Relaxed structures from a DFT study of interstitial H in amorphous In-Ga-Zn oxide (In:Ga:Zn = 4:1:1)

They can include metastable forms and reference structures, such as a clean host or a free molecule. Learned potentials proposed many of the starting structures, and made any amorphous part.

A periodic cell (Ga12HIn48O102Zn12, charge +1), relaxed in r2SCAN:
175
Lattice="13.239 0 0 0 13.239 0 0 0 13.239" pbc="T T T"
O 6.912 5.3 0.188
O 8.542 7.763 0.267
O 10.68 10.948 0.331
O 11.01 5.065 0.468
O 4.151 0.018 0.702
O 1.75 1.941 0.699
O 5.747 7.981 0.662
O 3.442 10.056 0.713
In 0.752 3.874 0.797
O 6.95 11.652 0.887
Zn 8.781 1.829 1.049
In 5.073 4.644 1.018
Ga 11.88 6.528 1.036
In 3.637 7.939 1.034
O 11.684 8.302 0.964
O 0.419 5.99 1.093
In 4.905 11.348 1.155
O 6.848 1.536 1.348
O 9.177 13.142 1.289
In 13.062 0.892 1.377
In 0.097 9.534 1.51
O 3.515 5.842 1.844
In 7.314 7.024 1.851
O 4.499 2.862 2.061
O 8.892 5.348 2.094
In 2.912 0.91 2.173
O 12.551 2.831 2.158
O 1.547 8.306 2.293
In 10.696 11.654 2.267
Ga 7.792 12.371 2.36
O 1.23 12.915 2.358
In 10.788 4.206 2.463
O 11.662 0.141 2.746
O 9.34 2.632 2.803
O 6.127 5.445 2.842
Ga 5.815 1.63 2.858
O 11.664 6.108 2.97
O 12.402 10.641 2.973
O 1.276 4.426 3.101
O 4.124 8.229 3.079
Zn 3.09 3.676 3.156
In 0.86 6.47 3.197
O 5.043 11.007 3.182
O 8.938 11.148 3.153
In 7.762 4.186 3.396
O 7.372 8.447 3.398
O 4.453 0.543 3.59
O 6.945 0.004 3.77
In 4.341 6.233 3.874
O 2.252 2.024 3.978
In 10.8 1.538 4.069
In 0.231 12.412 4.123
In 0.232 3.014 4.245
In 2.455 8.951 4.18
O 6.662 2.579 4.308
In 5.563 9.175 4.25
O 11.251 3.632 4.542
Ga 11.245 7.142 4.456
O 12.997 7.763 4.501
In 8.502 9.721 4.609
Ga 5.562 12.107 4.558
O 3.95 4.346 4.731
O 10.431 8.81 4.698
O 2.344 6.839 4.785
O 1.218 10.46 4.806
O 12.742 1.169 4.896
In 12.448 9.725 5.043
Ga 3.288 0.78 5.101
O 8.309 5.214 5.075
O 9.672 0.348 5.28
O 6.662 10.71 5.291
O 5.394 7.281 5.364
O 1.777 13.023 5.548
In 7.809 1.128 5.563
Zn 5.39 3.385 5.567
O 3.824 9.693 5.601
O 12.091 11.688 5.612
O 4.322 12.547 5.894
Zn 2.789 3.505 6.205
In 9.932 4.593 6.207
O 10.785 6.551 6.155
Zn 2.595 11.19 6.239
O 4.095 1.992 6.328
In 6.987 6.258 6.34
O 0.866 3.089 6.37
O 9.102 10.59 6.518
Ga 2.108 6.479 6.617
O 7.957 8.098 6.629
In 10.425 12.218 6.726
In 0.505 0.914 6.8
O 8.735 2.7 6.761
O 0.382 5.855 6.92
O 6.875 13.143 6.931
O 6.048 4.357 7.047
Zn 4.531 8.417 6.982
In 9.922 8.636 7.064
O 12.085 8.988 7.094
Zn 7.19 11.107 7.213
O 3.002 5.035 7.274
Zn 12.311 7.086 7.409
O 11.382 3.791 7.524
In 4.964 0.502 7.628
Ga 13.189 4.194 7.6
O 2.673 7.928 7.574
O 11.908 0.636 7.703
O 1.523 11.262 7.899
O 8.676 5.297 7.976
O 5.679 6.926 7.997
In 10.332 2.072 8.071
O 5.746 9.746 8.057
O 1.937 1.011 8.293
O 9.497 0.128 8.405
In 7.47 3.55 8.424
In 13.036 10.328 8.511
In 4.588 5.218 8.553
O 10.998 11.034 8.557
In 7.068 8.252 8.755
O 6.225 1.719 8.947
O 9.132 8.487 9.106
O 4.229 12.555 9.121
O 11.529 6.902 9.197
O 0.479 3.928 9.323
O 7.528 11.392 9.283
Zn 1.891 2.568 9.432
In 2.051 12.517 9.525
In 7.731 0.301 9.571
In 9.733 5.97 9.627
In 11.358 12.944 9.553
O 8.881 2.439 9.683
In 2.515 8.071 9.653
In 5.129 10.805 9.743
O 3.491 3.571 9.849
O 0.496 8.73 9.754
O 6.136 4.419 9.879
O 3.377 6.269 10.015
In 9.429 10.405 9.971
O 13.123 11.893 10.146
O 3.323 9.839 10.246
Zn 5.194 2.689 10.363
O 11.417 1.62 10.515
Ga 12.263 7.952 10.546
O 10.784 4.403 10.596
O 6.386 7.854 10.742
O 1.399 1.409 10.962
Ga 10.033 2.808 11.122
In 12.787 4.667 11.05
O 10.241 12.082 11.121
Ga 3.125 4.858 11.174
O 8.492 5.846 11.239
O 11.2 9.325 11.2
In 6.36 5.853 11.43
O 2.573 12.198 11.522
Ga 12.939 1.534 11.626
O 7.4 0.091 11.676
O 12.68 6.667 11.787
O 5.672 10.732 11.817
O 4.717 1.783 11.919
O 8.515 10.105 11.939
H 6.289 11.485 11.876
In 12.18 11.369 12.032
O 1.56 4.822 12.124
In 2.457 10.207 12.15
In 2.934 0.837 12.314
O 4.563 5.016 12.272
O 2.522 8.009 12.418
O 12.705 3.124 12.503
In 6.861 8.927 12.455
Zn 1.206 6.742 12.665
In 8.764 12.104 12.707
O 12.559 0.133 12.778
O 9.235 2.937 12.765
Zn 6.064 0.911 12.927
O 0.483 10.314 12.918
In 10.09 8.999 13.008
In 8.991 5.087 13.118

A periodic cell (Ga12HIn48O102Zn12, charge +1), relaxed in HSE06:
175
Lattice="13.239 0 0 0 13.239 0 0 0 13.239" pbc="T T T"
O 6.93 5.283 0.186
O 8.543 7.805 0.275
O 10.691 10.947 0.327
O 10.999 5.065 0.495
O 4.072 0.014 0.733
O 1.736 1.946 0.725
O 5.766 7.978 0.659
O 3.495 10.071 0.697
In 0.742 3.871 0.808
O 11.689 8.29 0.935
O 6.897 11.708 0.865
In 5.084 4.694 1.025
In 3.668 7.965 1.048
Zn 8.782 1.826 1.058
O 0.395 5.981 1.112
Ga 11.857 6.521 1.088
In 4.88 11.396 1.226
O 6.843 1.519 1.347
O 9.169 13.133 1.262
In 13.053 0.894 1.402
In 0.08 9.526 1.508
O 3.538 5.875 1.856
In 7.333 7.054 1.85
O 4.515 2.918 2.049
O 8.887 5.351 2.101
In 2.876 0.924 2.195
O 12.552 2.835 2.169
O 1.524 8.328 2.325
In 10.693 11.661 2.253
Ga 7.773 12.393 2.33
O 1.206 12.936 2.398
In 10.782 4.201 2.48
O 11.631 0.151 2.737
Ga 5.792 1.665 2.838
O 9.34 2.643 2.805
O 6.143 5.489 2.839
O 11.629 6.108 2.985
O 12.386 10.638 2.96
O 1.27 4.443 3.116
O 4.115 8.253 3.094
O 8.926 11.163 3.113
Zn 3.096 3.695 3.16
In 0.866 6.483 3.202
O 5.074 11.031 3.223
In 7.755 4.217 3.404
O 7.372 8.465 3.405
O 4.441 0.586 3.573
O 6.95 0.006 3.764
In 4.349 6.253 3.874
O 2.254 2.048 3.993
In 10.809 1.544 4.066
In 0.228 12.406 4.145
In 0.233 3.02 4.24
In 2.448 8.953 4.2
O 6.662 2.598 4.285
In 5.563 9.182 4.257
O 11.249 3.624 4.54
Ga 11.23 7.146 4.465
O 12.98 7.758 4.499
In 8.516 9.751 4.573
Ga 5.616 12.111 4.611
O 3.963 4.369 4.727
O 10.418 8.809 4.687
O 2.338 6.846 4.792
O 1.2 10.454 4.812
O 12.749 1.177 4.883
In 12.43 9.721 5.029
Ga 3.292 0.781 5.097
O 8.291 5.202 5.099
O 9.688 0.38 5.293
O 6.677 10.679 5.309
O 5.401 7.289 5.362
In 7.82 1.148 5.516
Zn 5.388 3.388 5.568
O 3.818 9.692 5.604
O 12.069 11.682 5.584
O 1.769 13.041 5.559
O 4.309 12.549 5.874
O 10.775 6.538 6.146
Zn 2.793 3.508 6.196
In 9.922 4.597 6.215
Zn 2.579 11.194 6.243
O 4.095 1.986 6.332
In 6.97 6.257 6.347
O 0.858 3.107 6.362
O 9.117 10.597 6.484
Ga 2.108 6.469 6.621
O 8.723 2.696 6.748
O 7.963 8.054 6.683
In 10.429 12.225 6.717
In 0.496 0.945 6.791
O 6.836 13.139 6.799
O 0.386 5.87 6.974
Zn 4.54 8.421 6.984
O 6.048 4.359 7.052
In 9.9 8.662 7.08
O 12.052 8.997 7.08
Zn 7.219 11.112 7.223
O 3.017 5.034 7.27
Zn 12.28 7.09 7.405
O 11.376 3.783 7.512
In 4.988 0.484 7.602
Ga 13.182 4.195 7.605
O 2.686 7.915 7.567
O 11.906 0.651 7.694
O 1.511 11.237 7.913
In 10.319 2.067 8.031
O 8.692 5.25 7.999
O 5.679 6.917 8.007
O 5.755 9.737 8.094
O 1.868 1.01 8.321
O 9.506 0.139 8.393
In 7.462 3.532 8.41
In 13.017 10.325 8.505
O 11.007 11.063 8.542
In 4.582 5.225 8.567
In 7.069 8.237 8.77
O 6.247 1.686 8.925
O 9.103 8.595 9.094
O 4.198 12.535 9.058
O 11.448 6.933 9.18
O 7.56 11.452 9.245
O 0.474 3.917 9.322
Zn 1.887 2.563 9.466
In 2.027 12.515 9.512
In 11.371 12.953 9.542
In 7.767 0.32 9.587
In 9.761 5.862 9.64
In 2.477 8.058 9.62
O 8.905 2.441 9.667
O 0.464 8.702 9.699
In 5.052 10.794 9.722
O 3.492 3.574 9.867
O 6.135 4.397 9.868
O 3.342 6.27 10.018
In 9.412 10.456 9.961
O 13.114 11.891 10.148
Zn 5.184 2.665 10.348
O 3.3 9.785 10.27
Ga 12.241 7.938 10.525
O 11.432 1.582 10.555
O 10.836 4.353 10.597
O 6.441 7.788 10.754
O 1.411 1.406 11.005
Ga 10.053 2.777 11.12
In 12.827 4.641 11.061
O 10.262 12.078 11.113
Ga 3.14 4.865 11.191
O 11.219 9.319 11.213
O 8.532 5.787 11.254
In 6.404 5.803 11.428
O 2.592 12.175 11.486
O 7.473 0.12 11.668
Ga 12.95 1.517 11.66
O 12.725 6.641 11.717
O 5.702 10.679 11.73
H 6.305 11.429 11.828
O 4.735 1.678 11.868
O 8.514 10.121 11.941
In 12.192 11.367 12.032
O 1.584 4.812 12.155
In 2.463 10.199 12.169
In 2.94 0.799 12.322
O 4.594 4.998 12.266
In 6.87 8.908 12.437
O 12.723 3.12 12.513
O 2.504 8.02 12.502
Zn 1.197 6.731 12.684
In 8.785 12.102 12.694
O 12.581 0.12 12.81
O 9.249 2.918 12.759
Zn 6.113 0.903 12.904
O 0.495 10.338 12.941
In 10.095 9.01 12.991
In 8.996 5.041 13.137

A periodic cell (Ga12In48O102Zn12), relaxed in r2SCAN:
174
Lattice="13.239 0 0 0 13.239 0 0 0 13.239" pbc="T T T"
O 6.94 5.471 0.227
O 10.636 10.973 0.32
O 11.086 5.06 0.482
O 8.955 7.459 0.474
O 5.843 8.121 0.616
O 1.691 1.971 0.69
O 3.456 9.992 0.707
In 0.699 3.902 0.8
O 6.819 11.612 0.826
O 3.923 13.214 0.771
O 11.764 8.344 0.947
In 3.72 7.885 1.034
Zn 8.625 1.978 1.053
In 5.255 4.479 1.099
O 0.417 6.023 1.123
Ga 11.852 6.563 1.087
O 8.957 0.027 1.158
In 4.771 11.405 1.248
In 13.031 0.907 1.38
In 0.167 9.531 1.513
O 6.891 2.663 1.774
O 3.626 5.807 1.829
In 7.359 7.044 1.821
O 4.326 2.801 2.119
O 8.927 5.247 2.135
In 2.87 1.028 2.227
O 12.562 2.838 2.177
O 1.59 8.305 2.327
In 10.727 11.617 2.262
Ga 7.753 12.322 2.253
O 1.207 12.98 2.395
In 10.779 4.187 2.473
O 11.607 0.134 2.71
O 9.432 2.553 2.844
O 6.171 5.482 2.877
Ga 5.799 1.73 2.963
O 11.66 6.113 2.988
O 12.442 10.641 2.967
O 8.922 11.137 3.042
O 1.24 4.461 3.15
O 4.179 8.232 3.084
Zn 3.045 3.772 3.198
In 0.857 6.493 3.227
O 4.917 10.999 3.244
In 7.729 4.053 3.335
O 7.368 8.484 3.38
O 6.893 0.054 3.574
O 4.438 0.563 3.635
In 4.406 6.242 3.869
In 10.79 1.508 4.09
O 2.232 2.078 4.071
In 0.252 12.412 4.138
In 2.505 8.959 4.184
In 0.198 3.032 4.277
In 5.583 9.194 4.301
O 6.623 2.509 4.535
Ga 11.233 7.147 4.451
O 12.994 7.753 4.535
Ga 5.529 12.179 4.5
O 11.277 3.635 4.577
O 10.444 8.825 4.649
In 8.525 9.748 4.558
O 3.962 4.381 4.772
O 2.377 6.852 4.803
O 1.242 10.456 4.81
O 12.738 1.15 4.898
In 12.471 9.719 5.041
Ga 3.289 0.809 5.142
O 8.252 5.118 5.066
O 9.629 0.278 5.248
O 6.694 10.804 5.232
O 5.413 7.292 5.403
O 3.838 9.686 5.644
O 12.098 11.683 5.595
O 1.799 13.015 5.567
In 7.836 1.151 5.661
Zn 5.368 3.42 5.669
O 4.372 12.586 5.924
O 10.751 6.566 6.146
Zn 2.769 3.526 6.219
In 9.916 4.576 6.183
Zn 2.617 11.191 6.255
O 4.061 2.015 6.386
O 0.852 3.098 6.395
In 7.015 6.239 6.366
O 9.135 10.572 6.456
Ga 2.14 6.465 6.627
O 7.937 8.117 6.626
In 10.441 12.207 6.716
In 0.538 0.93 6.807
O 8.796 2.694 6.813
O 0.403 5.863 6.92
Zn 4.537 8.37 7.01
In 9.914 8.62 7.037
O 6.046 4.373 7.136
O 12.085 8.981 7.08
O 6.933 13.146 7.065
Zn 7.209 11.056 7.175
O 3.007 5.023 7.342
Zn 12.309 7.078 7.387
O 11.391 3.859 7.542
Ga 13.199 4.215 7.624
O 2.693 7.888 7.628
In 4.947 0.541 7.665
O 11.968 0.674 7.735
O 1.516 11.283 7.889
O 8.665 5.321 7.956
O 5.731 9.741 8.025
In 10.411 2.129 8.144
O 5.702 6.917 8.051
O 9.58 0.151 8.344
O 1.968 1.032 8.305
In 7.487 3.571 8.484
In 13.055 10.31 8.504
O 11.021 11.021 8.534
In 4.612 5.196 8.626
In 7.07 8.28 8.784
O 6.23 1.742 8.946
O 9.155 8.423 9.095
O 4.206 12.537 9.101
O 11.547 6.886 9.18
O 7.675 11.269 9.175
In 7.753 0.227 9.327
O 0.496 3.934 9.342
Zn 1.913 2.575 9.47
In 2.028 12.537 9.531
In 11.377 12.93 9.543
In 9.719 6.007 9.61
O 8.905 2.471 9.664
In 2.489 7.976 9.708
O 0.491 8.707 9.745
In 5.022 10.744 9.69
O 3.518 3.534 9.946
O 6.157 4.422 9.97
In 9.474 10.341 9.976
O 3.466 6.242 10.138
O 13.129 11.873 10.142
O 3.242 9.789 10.208
O 11.37 1.624 10.513
Zn 5.244 2.669 10.477
Ga 12.257 7.937 10.536
O 10.772 4.426 10.583
O 6.339 7.987 10.783
O 1.351 1.389 10.959
Ga 9.983 2.851 11.145
In 12.774 4.673 11.053
O 10.299 12.019 11.101
O 8.476 5.907 11.215
O 11.181 9.296 11.206
Ga 3.178 4.813 11.284
O 7.583 0.096 11.414
In 6.359 5.954 11.486
O 2.524 12.173 11.515
Ga 12.892 1.538 11.621
O 4.721 1.32 11.685
O 5.469 11.036 11.712
O 12.722 6.666 11.761
Zn 5.744 12.986 11.867
O 8.48 10.067 11.993
In 12.197 11.357 12.038
In 2.489 10.189 12.141
O 1.573 4.816 12.165
O 4.659 4.82 12.34
In 2.838 0.806 12.363
O 2.559 7.974 12.421
In 6.552 9.346 12.377
O 12.678 3.128 12.491
In 8.771 12.13 12.614
Zn 1.209 6.741 12.701
O 12.541 0.13 12.779
O 9.208 3.044 12.777
O 0.511 10.322 12.919
In 10.073 8.984 13.033
In 9.051 5.24 13.144

A periodic cell (Ga12In48O102Zn12), relaxed in HSE06:
174
Lattice="13.239 0 0 0 13.239 0 0 0 13.239" pbc="T T T"
O 6.952 5.479 0.232
O 10.665 10.974 0.311
O 11.08 5.062 0.502
O 8.977 7.463 0.479
O 5.874 8.167 0.625
O 1.667 1.984 0.705
O 3.483 10 0.693
In 0.682 3.894 0.795
O 6.66 11.909 0.773
O 3.796 13.194 0.794
O 11.772 8.33 0.922
Zn 8.635 2 1.048
In 3.758 7.905 1.045
O 8.981 0.036 1.128
In 5.251 4.52 1.105
O 0.405 6.004 1.143
Ga 11.845 6.556 1.115
In 4.699 11.443 1.31
In 13.032 0.911 1.406
In 0.142 9.527 1.52
O 6.897 2.662 1.791
O 3.653 5.841 1.842
In 7.372 7.07 1.81
O 4.327 2.845 2.118
O 8.931 5.245 2.145
In 2.842 1.08 2.232
O 12.562 2.848 2.185
In 10.71 11.638 2.244
Ga 7.719 12.403 2.203
O 1.551 8.324 2.368
O 1.193 13.016 2.444
In 10.776 4.19 2.486
O 11.58 0.146 2.698
O 9.44 2.562 2.844
O 6.185 5.513 2.867
O 8.868 11.149 2.936
Ga 5.781 1.764 2.972
O 11.637 6.119 2.997
O 12.41 10.646 2.953
O 4.165 8.25 3.099
Zn 3.042 3.8 3.214
O 1.231 4.483 3.192
In 0.845 6.505 3.241
In 7.721 4.07 3.331
O 4.97 11.001 3.258
O 7.371 8.495 3.382
O 6.902 0.068 3.599
O 4.429 0.584 3.6
In 4.418 6.258 3.869
In 10.794 1.515 4.082
O 2.241 2.1 4.092
In 2.492 8.949 4.209
In 0.253 12.409 4.16
In 0.189 3.042 4.275
In 5.586 9.189 4.306
Ga 11.208 7.158 4.448
O 6.62 2.525 4.536
O 12.968 7.751 4.545
In 8.534 9.799 4.495
Ga 5.574 12.175 4.515
O 11.271 3.63 4.576
O 10.421 8.834 4.615
O 3.982 4.404 4.774
O 2.367 6.854 4.81
O 1.221 10.448 4.807
O 12.741 1.16 4.882
In 12.445 9.721 5.025
Ga 3.298 0.802 5.128
O 8.228 5.104 5.083
O 6.705 10.779 5.238
O 9.64 0.3 5.251
O 5.42 7.296 5.401
In 7.843 1.163 5.636
O 3.833 9.689 5.641
O 12.077 11.682 5.573
O 1.798 13.028 5.584
Zn 5.365 3.421 5.685
O 4.384 12.596 5.889
O 10.721 6.567 6.131
Zn 2.769 3.515 6.206
In 9.899 4.579 6.184
Zn 2.596 11.187 6.255
O 4.061 1.999 6.39
O 0.84 3.115 6.386
In 6.998 6.229 6.378
O 9.146 10.571 6.407
Ga 2.143 6.445 6.629
O 7.92 8.079 6.68
In 10.435 12.21 6.707
In 0.524 0.963 6.79
O 8.786 2.692 6.804
O 0.405 5.876 6.967
Zn 4.547 8.38 7.015
In 9.878 8.63 7.031
O 6.934 13.149 7.005
O 12.04 8.986 7.06
O 6.046 4.366 7.157
Zn 7.231 11.05 7.18
O 3.02 5.007 7.338
Zn 12.276 7.081 7.369
O 11.383 3.856 7.525
In 4.982 0.518 7.634
Ga 13.19 4.217 7.627
O 2.703 7.874 7.609
O 11.962 0.696 7.721
O 1.504 11.234 7.898
O 8.669 5.288 7.975
In 10.396 2.13 8.111
O 5.689 6.904 8.059
O 5.738 9.745 8.079
O 9.589 0.162 8.336
O 1.882 1.03 8.331
In 7.481 3.552 8.489
In 13.029 10.297 8.488
O 11.03 11.045 8.513
In 4.606 5.188 8.641
In 7.063 8.262 8.79
O 6.25 1.697 8.944
O 4.145 12.511 9
O 9.134 8.482 9.085
O 7.739 11.306 9.145
O 11.497 6.901 9.164
In 7.779 0.218 9.342
O 0.492 3.922 9.337
Zn 1.904 2.565 9.503
In 1.994 12.526 9.5
In 11.395 12.943 9.521
O 8.933 2.484 9.649
In 9.74 5.934 9.612
In 2.459 7.957 9.659
O 0.468 8.688 9.703
In 4.948 10.767 9.692
O 3.527 3.498 9.988
O 6.146 4.385 9.97
In 9.488 10.353 9.967
O 3.399 6.215 10.117
O 13.123 11.872 10.131
O 3.256 9.706 10.25
Zn 5.238 2.59 10.486
Ga 12.244 7.919 10.517
O 11.381 1.589 10.551
O 10.818 4.395 10.567
O 6.389 7.909 10.786
O 1.366 1.38 11.006
Ga 10.006 2.841 11.14
In 12.805 4.655 11.053
O 10.356 11.995 11.081
O 8.511 5.85 11.22
O 11.183 9.275 11.206
Ga 3.19 4.804 11.297
O 7.676 0.105 11.42
In 6.403 5.894 11.478
O 2.531 12.125 11.459
O 4.779 1.227 11.722
Ga 12.903 1.524 11.655
O 12.769 6.645 11.707
O 5.531 11.008 11.655
O 8.482 10.093 12.031
In 12.235 11.362 12.033
Zn 5.897 12.947 12.076
O 1.59 4.796 12.187
In 2.484 10.159 12.151
In 2.868 0.745 12.334
O 4.673 4.845 12.345
In 6.552 9.313 12.315
O 12.681 3.13 12.488
O 2.558 7.967 12.506
In 8.877 12.151 12.587
Zn 1.215 6.717 12.719
O 12.56 0.12 12.811
O 9.219 3.052 12.764
O 0.519 10.325 12.939
In 10.082 8.988 13.023
In 9.058 5.236 13.164

A periodic cell (Ga12HIn48O102Zn12, charge +1), relaxed in r2SCAN:
175
Lattice="13.239 0 0 0 13.239 0 0 0 13.239" pbc="T T T"
O 8.4 8.026 0.305
O 10.705 11.074 0.349
O 10.906 5.145 0.431
Ga 11.968 6.574 0.516
O 1.686 1.971 0.729
O 5.688 8.261 0.692
O 3.918 0.001 0.774
In 0.744 3.882 0.822
O 3.224 10.016 0.794
O 11.652 8.304 0.915
O 6.619 11.912 0.853
In 5.178 4.402 1.019
Zn 8.599 2.032 1.06
O 0.407 5.976 1.063
In 3.641 7.93 1.061
O 8.96 0.092 1.197
In 4.648 11.341 1.292
In 12.998 0.941 1.41
In 0.076 9.509 1.518
O 3.601 5.829 1.657
O 6.856 2.7 1.76
In 7.192 7.133 1.811
O 8.758 5.432 1.993
O 4.301 2.778 2.196
O 12.522 2.889 2.176
In 2.859 1.019 2.272
O 1.49 8.246 2.315
In 10.677 11.646 2.332
Ga 7.704 12.414 2.251
In 10.761 4.363 2.443
O 1.178 12.992 2.396
O 11.553 0.181 2.71
O 9.423 2.735 2.786
O 6.075 5.49 2.798
Ga 5.783 1.763 2.996
O 12.389 10.64 2.971
O 8.821 11.131 2.975
O 1.248 4.472 3.126
O 11.692 6.129 3.068
O 4.082 8.224 3.127
In 0.686 6.476 3.226
Zn 3.025 3.736 3.272
In 7.688 4.148 3.295
O 4.859 11.001 3.29
O 7.266 8.496 3.44
O 6.888 0.109 3.628
O 4.429 0.555 3.684
In 4.336 6.241 3.853
In 10.765 1.608 4.051
O 2.211 2.071 4.112
In 0.234 12.44 4.143
In 2.389 8.9 4.22
In 0.171 3.072 4.276
In 5.488 9.197 4.369
O 6.621 2.583 4.524
Ga 11.217 7.181 4.487
Ga 5.494 12.203 4.523
O 11.251 3.681 4.585
O 12.975 7.817 4.583
In 8.451 9.778 4.561
O 10.396 8.861 4.689
O 3.943 4.404 4.809
O 2.308 6.822 4.85
O 1.215 10.481 4.796
O 12.72 1.189 4.879
O 8.255 5.188 5.029
In 12.442 9.764 5.071
O 9.627 0.353 5.22
Ga 3.28 0.811 5.19
O 6.638 10.829 5.259
O 5.348 7.261 5.432
In 7.818 1.196 5.64
O 12.05 11.728 5.562
O 1.781 13.015 5.578
Zn 5.36 3.442 5.689
O 3.752 9.62 5.694
O 4.351 12.589 5.989
In 9.902 4.622 6.18
O 10.74 6.616 6.201
Zn 2.607 11.184 6.242
Zn 2.766 3.542 6.268
O 4.063 2.031 6.417
O 0.846 3.123 6.399
In 6.995 6.269 6.36
O 9.095 10.634 6.452
O 7.924 8.156 6.6
Ga 2.146 6.476 6.697
In 10.415 12.257 6.705
In 0.536 0.965 6.785
O 8.774 2.741 6.806
O 0.399 5.888 6.951
In 9.916 8.679 6.996
Zn 4.514 8.383 7.096
O 12.101 8.999 7.119
O 6.928 13.221 7.075
O 6.061 4.388 7.151
Zn 7.176 11.144 7.186
O 3.005 5.023 7.407
Zn 12.305 7.1 7.44
O 11.372 3.902 7.556
Ga 13.182 4.237 7.621
In 4.965 0.576 7.712
O 11.965 0.733 7.702
O 2.77 7.771 7.846
O 1.542 11.221 7.887
O 8.671 5.349 7.978
O 5.719 9.806 8.039
In 10.392 2.153 8.103
O 5.753 6.931 8.108
O 1.954 0.979 8.317
O 9.587 0.174 8.361
In 7.494 3.585 8.501
O 11.057 11.063 8.518
In 4.644 5.183 8.64
In 13.094 10.259 8.563
In 7.128 8.375 8.697
O 6.229 1.782 9.046
O 9.216 8.483 9.055
O 7.651 11.341 9.205
O 4.302 12.596 9.249
O 0.515 3.926 9.324
O 11.661 6.842 9.284
In 7.771 0.294 9.396
Zn 1.939 2.559 9.424
In 2.072 12.458 9.5
In 11.465 12.977 9.496
In 9.768 6.047 9.596
O 8.927 2.483 9.662
O 3.582 3.492 9.817
In 5.152 10.732 9.821
In 2.672 7.905 9.948
O 0.584 8.68 9.854
O 6.218 4.465 10.018
In 9.509 10.415 9.952
O 13.185 11.879 10.12
O 3.294 9.833 10.221
O 11.42 1.661 10.524
O 3.876 6.181 10.462
H 4.571 0.358 10.564
O 10.773 4.457 10.601
Ga 12.305 7.978 10.606
Zn 5.287 2.731 10.679
O 6.411 8.185 10.717
O 1.413 1.515 11.02
In 12.792 4.679 11.005
Ga 10.017 2.861 11.132
O 10.434 12.089 11.07
O 8.541 6.09 11.234
In 6.406 6.16 11.248
O 11.193 9.322 11.219
Ga 3.271 4.596 11.314
O 4.734 0.893 11.4
O 7.672 0.188 11.504
O 2.444 12.193 11.527
Ga 12.933 1.605 11.642
O 12.683 6.678 11.9
O 8.556 10.299 11.942
O 5.518 10.921 11.863
In 12.273 11.411 12.034
O 1.611 4.818 12.073
In 2.456 10.215 12.13
O 2.558 7.992 12.282
Zn 6.02 12.785 12.283
In 2.806 0.788 12.413
O 4.49 3.737 12.378
O 12.678 3.2 12.508
In 6.785 9.273 12.494
In 9.016 12.29 12.599
O 9.136 3.046 12.725
Zn 1.371 6.652 12.721
O 12.596 0.181 12.78
O 0.475 10.254 12.91
In 10.037 9.113 13.039
In 8.852 5.165 13.088
O 6.689 5.546 13.234
